Relaxed structures: Fm-3m KH(100) on F-43m InP(110)

3 cells of KH(100) on 2 of InP(110), with [011] along [1-10]; the film is strained by +4.7% and −1.3% in the plane and −0.3% along its normal. The learned potential PET-MAD placed the film on the substrate, for up to three pairs of terminations. DFT then relaxed up to 6 Å on each side of the interface, with the rest of the substrate held and the rest of the film rigid, and the same atoms of each slab alone.

The interface (21 H, 22 In, 21 K and 22 P atoms), relaxed in r2SCAN+rVV10:
86
Lattice="4.162 0 0 0 11.772 0 0 0 53.76" pbc="T T F"
P 2.079 4.235 6.561
P 2.079 10.121 6.561
In 4.16 5.468 7.222
In 4.16 11.354 7.222
In 2.084 2.93 8.781
In 2.084 8.816 8.781
P 0.002 1.466 8.881
P 0.002 7.352 8.881
P 2.082 4.383 10.915
P 2.082 10.269 10.915
In 0.002 5.865 10.975
In 0.002 11.752 10.975
P 0 1.472 13.021
In 2.081 2.943 13.021
P 0 7.358 13.021
In 2.081 8.829 13.021
In 0 0 15.102
P 2.081 4.415 15.102
In 0 5.886 15.102
P 2.081 10.3 15.102
P 0 1.472 17.183
In 2.081 2.943 17.183
P 0 7.358 17.183
In 2.081 8.829 17.183
In 0 0 19.264
P 2.081 4.415 19.264
In 0 5.886 19.264
P 2.081 10.3 19.264
P 0 1.472 21.345
In 2.081 2.943 21.345
P 0 7.358 21.345
In 2.081 8.829 21.345
In 0.005 0.025 23.446
P 2.087 4.39 23.439
In 0.006 5.86 23.406
P 2.086 10.325 23.401
P 0.01 7.381 25.443
In 2.092 8.858 25.475
P 0.011 1.47 25.561
In 2.091 2.951 25.558
In 0.012 5.818 27.411
In 0.019 11.546 27.473
P 2.099 10.117 27.643
P 2.092 4.359 27.672
H 0.019 6.584 29.085
H 0.024 0.632 29.194
K 0.006 3.107 29.576
K 2.105 7.828 29.853
K 2.118 11.097 30.544
H 0.035 9.435 30.91
H 2.171 3.179 32.878
K 0.086 5.261 33.15
K 0.079 1.224 33.328
H 2.163 7.041 33.305
K 0.084 9.064 33.358
H 2.157 11.235 33.37
H 0.085 1.26 36.073
K 2.166 3.222 36.073
H 0.085 5.184 36.073
K 2.166 7.146 36.073
H 0.085 9.108 36.073
K 2.166 11.07 36.073
K 0.085 1.26 38.875
H 2.166 3.222 38.875
K 0.085 5.184 38.875
H 2.166 7.146 38.875
K 0.085 9.108 38.875
H 2.166 11.07 38.875
H 0.085 1.26 41.677
K 2.166 3.222 41.677
H 0.085 5.184 41.677
K 2.166 7.146 41.677
H 0.085 9.108 41.677
K 2.166 11.07 41.677
K 0.093 1.269 44.473
H 2.163 3.227 44.477
K 0.093 5.193 44.473
H 2.163 7.151 44.477
K 0.093 9.117 44.473
H 2.163 11.075 44.477
H 0.079 1.259 47.23
H 0.079 5.183 47.23
H 0.079 9.107 47.23
K 2.165 3.222 47.274
K 2.165 7.146 47.274
K 2.165 11.07 47.274

The strained slab of Fm-3m KH(100) alone (21 H and 21 K atoms), relaxed in r2SCAN+rVV10:
42
Lattice="4.162 0 0 0 11.772 0 0 0 30.24" pbc="T T F"
K 2.199 3.235 6.731
K 2.183 7.152 6.74
K 2.194 11.075 6.721
H 0.11 1.263 6.769
H 0.112 5.182 6.771
H 0.099 9.114 6.779
K 0.112 1.263 9.533
H 2.189 3.219 9.533
K 0.107 5.18 9.545
H 2.186 7.141 9.537
K 0.111 9.111 9.539
H 2.184 11.072 9.523
H 0.115 1.257 12.318
K 2.196 3.219 12.318
H 0.115 5.181 12.318
K 2.196 7.143 12.318
H 0.115 9.105 12.318
K 2.196 11.067 12.318
K 0.115 1.257 15.12
H 2.196 3.219 15.12
K 0.115 5.181 15.12
H 2.196 7.143 15.12
K 0.115 9.105 15.12
H 2.196 11.067 15.12
H 0.115 1.257 17.923
K 2.196 3.219 17.923
H 0.115 5.181 17.923
K 2.196 7.143 17.923
H 0.115 9.105 17.923
K 2.196 11.067 17.923
K 0.124 1.265 20.718
H 2.193 3.223 20.723
K 0.124 5.189 20.718
H 2.193 7.147 20.723
K 0.124 9.113 20.718
H 2.193 11.071 20.723
H 0.109 1.255 23.475
K 2.195 3.219 23.519
H 0.109 5.179 23.475
K 2.195 7.143 23.519
H 0.109 9.103 23.475
K 2.195 11.067 23.519
